Relaxed structures: P63/mcm Y5Ge3(0001) on Fm-3m Au(111)

1 cell of Y5Ge3(0001) on 9 of Au(111), with [2-1-10] along [10-1]; the film is strained by +2.9% and +2.9% in the plane and −2.0% along its normal. The learned potential PET-MAD placed the film on the substrate, for up to three pairs of terminations. DFT then relaxed up to 6 Å on each side of the interface, with the rest of the substrate held and the rest of the film rigid, and the same atoms of each slab alone.

The interface (45 Au, 12 Ge and 20 Y atoms), relaxed in r2SCAN+rVV10:
77
Lattice="8.722 0 0 -4.361 7.5535 0 0 0 35.84" pbc="T T F"
Au 0.001 1.676 6.697
Au 2.909 1.676 6.697
Au 5.816 1.676 6.697
Au -1.452 4.194 6.697
Au 1.455 4.194 6.697
Au 4.362 4.194 6.697
Au -2.906 6.712 6.697
Au 0.001 6.712 6.697
Au 2.909 6.712 6.697
Au 1.454 2.514 9.125
Au 4.361 2.514 9.125
Au 7.269 2.514 9.125
Au 0 5.032 9.125
Au 2.907 5.032 9.125
Au 5.815 5.032 9.125
Au -1.454 7.55 9.125
Au 1.454 7.55 9.125
Au 4.361 7.55 9.125
Au 1.454 0.839 11.496
Au 4.361 0.839 11.496
Au 7.268 0.839 11.496
Au 0 3.357 11.496
Au 2.907 3.357 11.496
Au 5.815 3.357 11.496
Au -1.454 5.875 11.496
Au 1.454 5.875 11.496
Au 4.361 5.875 11.496
Au -0.07 1.639 13.828
Au -1.355 4.158 13.796
Au 2.995 6.688 13.773
Au -2.896 6.821 13.817
Au 2.987 1.716 13.891
Au 5.802 1.7 13.915
Au 4.506 4.176 13.875
Au 1.522 4.287 13.877
Au -0.008 6.72 14.067
Au 1.282 2.515 15.976
Au -1.915 5.602 16.017
Au 6.298 0.032 16.091
Au 3.304 5.172 16.134
Au -1.337 2.9 16.539
Au 3.161 0.539 16.672
Y 0.252 0.067 17.501
Y 0.598 5.252 17.498
Au 5.365 1.651 17.975
Au 2.913 3.127 17.992
Au 5.319 4.567 17.969
Y 3.401 1.022 19.926
Y 6.86 3.031 19.917
Ge 1.948 7.535 19.857
Ge 1.142 3.024 19.96
Ge -2.463 5.978 19.985
Y 3.479 4.907 20.141
Y 0.175 0.497 21.314
Y 0.217 5.539 21.312
Ge 2.868 0.062 22.968
Y 5.635 1.16 23.001
Ge -0.735 3.011 22.976
Y 2.407 2.999 23.038
Y 5.651 4.875 23.036
Ge 2.854 5.974 23.023
Y 0.199 0.499 24.584
Y 0.198 5.536 24.583
Ge 6.249 0.099 26.15
Y 3.469 1.126 26.125
Ge 1.192 3.016 26.146
Y 6.744 3.018 26.126
Y 3.47 4.908 26.124
Ge -2.473 5.936 26.151
Y 0.193 0.499 27.879
Y 0.196 5.533 27.878
Ge 2.942 0.216 29.038
Ge -0.937 3.016 29.042
Ge 2.942 5.811 29.039
Y 5.742 0.964 29.113
Y 2.187 3.014 29.105
Y 5.744 5.075 29.111

The strained slab of P63/mcm Y5Ge3(0001) alone (12 Ge and 20 Y atoms), relaxed in r2SCAN+rVV10:
32
Lattice="8.722 0 0 -4.361 7.5535 0 0 0 24" pbc="T T F"
Y 0.161 0.528 6.555
Y 0.217 5.529 6.555
Ge 6.267 0.077 7.927
Ge 1.136 3.04 7.927
Ge -2.451 6.009 7.911
Y 3.437 1.101 8.337
Y 6.788 3.051 8.31
Y 3.451 4.978 8.311
Y 0.194 0.536 9.665
Y 0.209 5.563 9.665
Ge 2.877 0.13 11.242
Ge -0.778 3.047 11.23
Ge 2.87 5.977 11.231
Y 5.642 1.18 11.322
Y 2.402 3.05 11.323
Y 5.642 4.919 11.307
Y 0.196 0.524 12.844
Y 0.195 5.561 12.843
Ge 6.246 0.123 14.41
Y 3.466 1.151 14.385
Ge 1.189 3.041 14.406
Y 6.741 3.042 14.385
Y 3.467 4.933 14.384
Ge -2.476 5.961 14.411
Y 0.19 0.524 16.139
Y 0.193 5.557 16.138
Ge 2.939 0.241 17.298
Ge -0.94 3.041 17.302
Ge 2.939 5.836 17.299
Y 5.739 0.989 17.373
Y 2.184 3.039 17.365
Y 5.741 5.099 17.371

The interface (45 Au, 12 Ge and 20 Y atoms), relaxed in r2SCAN+rVV10:
77
Lattice="8.722 0 0 -4.361 7.5535 0 0 0 38.4" pbc="T T F"
Au 0.001 1.676 7.587
Au 2.909 1.676 7.587
Au 5.816 1.676 7.587
Au -1.452 4.194 7.587
Au 1.455 4.194 7.587
Au 4.362 4.194 7.587
Au -2.906 6.712 7.587
Au 0.001 6.712 7.587
Au 2.909 6.712 7.587
Au 1.454 2.514 10.015
Au 4.361 2.514 10.015
Au 7.269 2.514 10.015
Au 0 5.032 10.015
Au 2.907 5.032 10.015
Au 5.815 5.032 10.015
Au -1.454 7.55 10.015
Au 1.454 7.55 10.015
Au 4.361 7.55 10.015
Au 1.454 0.839 12.386
Au 4.361 0.839 12.386
Au 7.268 0.839 12.386
Au 0 3.357 12.386
Au 2.907 3.357 12.386
Au 5.815 3.357 12.386
Au -1.454 5.875 12.386
Au 1.454 5.875 12.386
Au 4.361 5.875 12.386
Au -1.388 4.104 14.607
Au 5.905 1.668 14.732
Au -2.941 6.721 14.654
Au 2.876 6.71 14.747
Au 0.036 1.598 14.812
Au 2.863 1.681 14.85
Au 1.591 4.216 14.817
Au 0.031 6.722 14.807
Au 4.448 4.07 14.926
Au -1.67 5.631 16.796
Au 4.497 1.071 17.011
Au 0.019 3.393 16.98
Au 4.267 5.949 17.054
Au 1.401 6.013 17.338
Au 1.432 0.872 17.418
Au 7.309 0.963 17.697
Y 2.873 3.45 17.732
Au 5.832 3.409 17.839
Au -0.959 6.918 18.961
Y -0.365 3.074 19.815
Y 4.174 6.797 19.834
Y 5.291 1.224 19.997
Ge 1.276 5.662 19.98
Ge 2.065 1.27 20.118
Ge 5.543 4.148 20.31
Y 2.89 3.705 21.433
Y -1.347 6.146 21.567
Y 0.754 1.146 23.056
Ge 3.929 1.132 23.102
Y 6.251 2.985 23.107
Ge 0.314 4.082 23.125
Ge 4.683 5.749 23.103
Y 1.93 6.836 23.124
Y 2.972 3.655 24.699
Y -1.39 6.173 24.698
Y 5.182 1.14 26.221
Y -0.31 2.997 26.219
Y 4.046 6.824 26.221
Ge 1.987 1.176 26.267
Ge 5.616 4.044 26.265
Ge 1.318 5.751 26.265
Y -1.388 6.17 27.72
Y 2.969 3.652 28.055
Y 0.814 1.202 29.19
Y 6.173 3.013 29.192
Y 1.926 6.75 29.193
Ge 3.945 0.992 29.346
Ge 4.795 5.824 29.348
Ge 0.184 4.146 29.351
Y -1.391 6.174 30.773

The strained slab of P63/mcm Y5Ge3(0001) alone (12 Ge and 20 Y atoms), relaxed in r2SCAN+rVV10:
32
Lattice="8.722 0 0 -4.361 7.5535 0 0 0 25.6" pbc="T T F"
Y 2.967 3.617 6.658
Ge 1.968 1.239 8.078
Ge 5.522 3.947 8.069
Ge 1.413 5.674 8.057
Y 5.078 1.048 8.297
Y -0.318 3.076 8.312
Y 4.138 6.742 8.293
Y -1.401 6.141 9.496
Y 2.968 3.625 9.758
Ge 3.939 1.075 11.209
Ge 0.253 4.037 11.216
Ge 4.688 5.743 11.215
Y 0.771 1.106 11.264
Y 6.228 2.976 11.261
Y 1.882 6.773 11.261
Y 2.961 3.624 12.808
Y -1.401 6.142 12.807
Y 5.171 1.109 14.33
Y -0.321 2.967 14.328
Y 4.036 6.793 14.33
Ge 1.976 1.146 14.376
Ge 5.606 4.013 14.374
Ge 1.307 5.721 14.375
Y -1.398 6.139 15.829
Y 2.959 3.621 16.165
Y 0.803 1.171 17.299
Y 6.163 2.982 17.301
Y 1.916 6.719 17.303
Ge 3.934 0.961 17.456
Ge 0.173 4.115 17.46
Ge 4.785 5.793 17.457
Y -1.401 6.144 18.883

The interface (45 Au, 12 Ge and 20 Y atoms), relaxed in r2SCAN+rVV10:
77
Lattice="8.722 0 0 -4.361 7.5535 0 0 0 35.84" pbc="T T F"
Au 0.001 1.676 6.655
Au 2.909 1.676 6.655
Au 5.816 1.676 6.655
Au -1.452 4.194 6.655
Au 1.455 4.194 6.655
Au 4.362 4.194 6.655
Au -2.906 6.712 6.655
Au 0.001 6.712 6.655
Au 2.909 6.712 6.655
Au 1.454 2.514 9.082
Au 4.361 2.514 9.082
Au 7.269 2.514 9.082
Au 0 5.032 9.082
Au 2.907 5.032 9.082
Au 5.815 5.032 9.082
Au -1.454 7.55 9.082
Au 1.454 7.55 9.082
Au 4.361 7.55 9.082
Au 1.454 0.839 11.454
Au 4.361 0.839 11.454
Au 7.268 0.839 11.454
Au 0 3.357 11.454
Au 2.907 3.357 11.454
Au 5.815 3.357 11.454
Au -1.454 5.875 11.454
Au 1.454 5.875 11.454
Au 4.361 5.875 11.454
Au 5.902 1.656 13.736
Au -0.032 6.654 13.732
Au 0.023 1.647 13.822
Au 2.955 1.696 13.752
Au 1.51 4.203 13.794
Au 3 6.658 13.805
Au -1.407 4.159 13.874
Au 4.409 4.189 13.864
Au -2.874 6.693 13.859
Au 1.445 7.399 15.963
Au 4.648 2.428 16.122
Au 1.524 2.518 16.117
Au 2.96 0.136 16.171
Au 0.126 4.973 16.247
Au -2.771 5.12 16.317
Au 4.339 7.489 16.337
Au -1.259 2.497 16.362
Au 3.118 4.89 16.415
Y 6.545 0.59 18.536
Ge 6 3.485 18.49
Y 3.186 2.484 18.551
Ge 1.635 5.199 18.585
Y -1.115 6.238 18.596
Ge 0.972 0.588 18.662
Y -0.068 3.104 19.6
Y 4.342 5.59 19.572
Ge 7.754 0.592 21.432
Ge 2.642 3.542 21.45
Y 2.183 0.585 21.474
Y 5.416 2.472 21.453
Ge -1.719 5.186 21.45
Y 1.076 6.266 21.456
Y -0.022 3.101 22.988
Y 4.339 5.618 22.989
Y 6.476 0.582 24.496
Y 3.272 2.433 24.5
Y -1.091 6.285 24.499
Ge 0.962 0.582 24.574
Ge 6.032 3.51 24.578
Ge 1.671 5.209 24.574
Y -0.021 3.095 26.131
Y 4.342 5.62 26.132
Y 1.054 6.274 27.548
Y 2.188 0.584 27.554
Y 5.415 2.448 27.553
Ge 7.856 0.58 27.87
Ge 2.583 3.624 27.864
Ge -1.777 5.091 27.867
Y -0.023 3.103 29.207
Y 4.336 5.615 29.207

The strained slab of P63/mcm Y5Ge3(0001) alone (12 Ge and 20 Y atoms), relaxed in r2SCAN+rVV10:
32
Lattice="8.722 0 0 -4.361 7.5535 0 0 0 24" pbc="T T F"
Ge 1.047 0.591 6.639
Y 6.608 0.594 6.628
Y 3.155 2.587 6.628
Ge 1.573 5.323 6.64
Y -1.208 6.15 6.617
Ge 5.938 3.421 6.658
Y -0.051 3.109 7.802
Y 4.302 5.631 7.802
Y 2.144 0.591 9.579
Ge 7.705 0.594 9.608
Y 5.389 2.47 9.595
Ge 2.607 3.538 9.607
Ge -1.756 5.201 9.596
Y 1.024 6.273 9.578
Y -0.057 3.109 11.164
Y 4.304 5.626 11.164
Ge 0.927 0.59 12.749
Y 6.441 0.59 12.672
Y 3.237 2.44 12.676
Y -1.126 6.293 12.675
Ge 5.997 3.518 12.753
Ge 1.636 5.217 12.75
Y -0.056 3.102 14.307
Y 4.307 5.627 14.307
Y 2.153 0.591 15.729
Y 5.38 2.455 15.728
Y 1.019 6.281 15.723
Ge 7.821 0.588 16.046
Ge 2.548 3.632 16.039
Ge -1.812 5.099 16.043
Y -0.058 3.111 17.382
Y 4.301 5.623 17.382
